Relaxed point defects in In8As7P (F-43m)

Each is one defect in a periodic cell, named by the atoms that it adds and removes. Nearby atoms may have rearranged, and its site needn't be the most stable one. Unless it was free, the lattice is the bulk crystal's, which may come from another functional.

One interstitial Mg atom (As28In32MgP4), relaxed in r2SCAN+rVV10 with the lattice free:
65
Lattice="-0.0009 -0.0009 -12.1869 12.1869 0.0009 0.0009 -0.0009 -12.1869 -0.0009" pbc="T T T"
P 6.074 -12.155 -12.175
As 9.125 -9.11 -12.168
P 0.034 -6.115 -12.175
As 3.079 -3.064 -12.168
In 7.582 -10.673 -10.693
In 4.576 -7.613 -10.667
In 10.701 -7.585 -10.693
In 1.516 -4.607 -10.693
In 4.604 -1.487 -10.693
In 1.574 -10.615 -10.636
In 7.585 -4.604 -10.633
In 10.667 -1.522 -10.546
As 0 -9.13 -9.151
As 9.125 -12.147 -9.131
As 6.105 -9.127 -9.147
As 3.062 -6.084 -9.147
As 9.156 -6.096 -9.15
As 0.041 -3.064 -9.131
As 6.093 -3.033 -9.15
As 3.06 -0.002 -9.15
In 10.701 -10.672 -7.605
In 4.576 -10.646 -7.634
In 1.542 -7.613 -7.634
In 7.593 -7.581 -7.602
In 4.608 -4.596 -7.602
In 10.669 -4.568 -7.633
In 1.517 -1.487 -7.605
In 7.621 -1.52 -7.633
P 0.034 -12.155 -6.135
As 3.062 -9.127 -6.105
As 9.156 -9.129 -6.117
As 0.002 -6.092 -6.112
P 6.1 -6.089 -6.11
As 9.129 -3.06 -6.121
As 3.06 -3.033 -6.117
As 6.098 0 -6.111
In 10.705 -1.484 -4.738
In 1.516 -10.673 -4.628
In 7.585 -10.612 -4.625
In 4.608 -7.581 -4.617
In 10.669 -7.613 -4.589
In 1.577 -4.604 -4.625
In 7.589 -4.6 -4.621
In 4.576 -1.52 -4.589
As 9.147 -12.178 -3.062
As 3.079 -12.147 -3.085
As 0.041 -9.11 -3.085
As 6.093 -9.129 -3.054
As 3.06 -6.096 -3.054
As 9.129 -6.1 -3.081
As 6.089 -3.06 -3.081
As 0.011 -3.042 -3.062
In 4.604 -10.672 -1.508
In 10.667 -10.525 -1.542
In 1.517 -7.585 -1.508
In 7.621 -7.613 -1.541
In 10.705 -4.717 -1.505
In 4.576 -4.568 -1.541
In 1.664 -1.522 -1.542
In 7.472 -1.484 -1.505
Mg 10.666 -1.523 -1.544
As 0.007 -12.182 -0.017
As 3.06 -9.129 -0.023
As 6.098 -6.091 -0.021
As 9.148 -3.041 -0.012
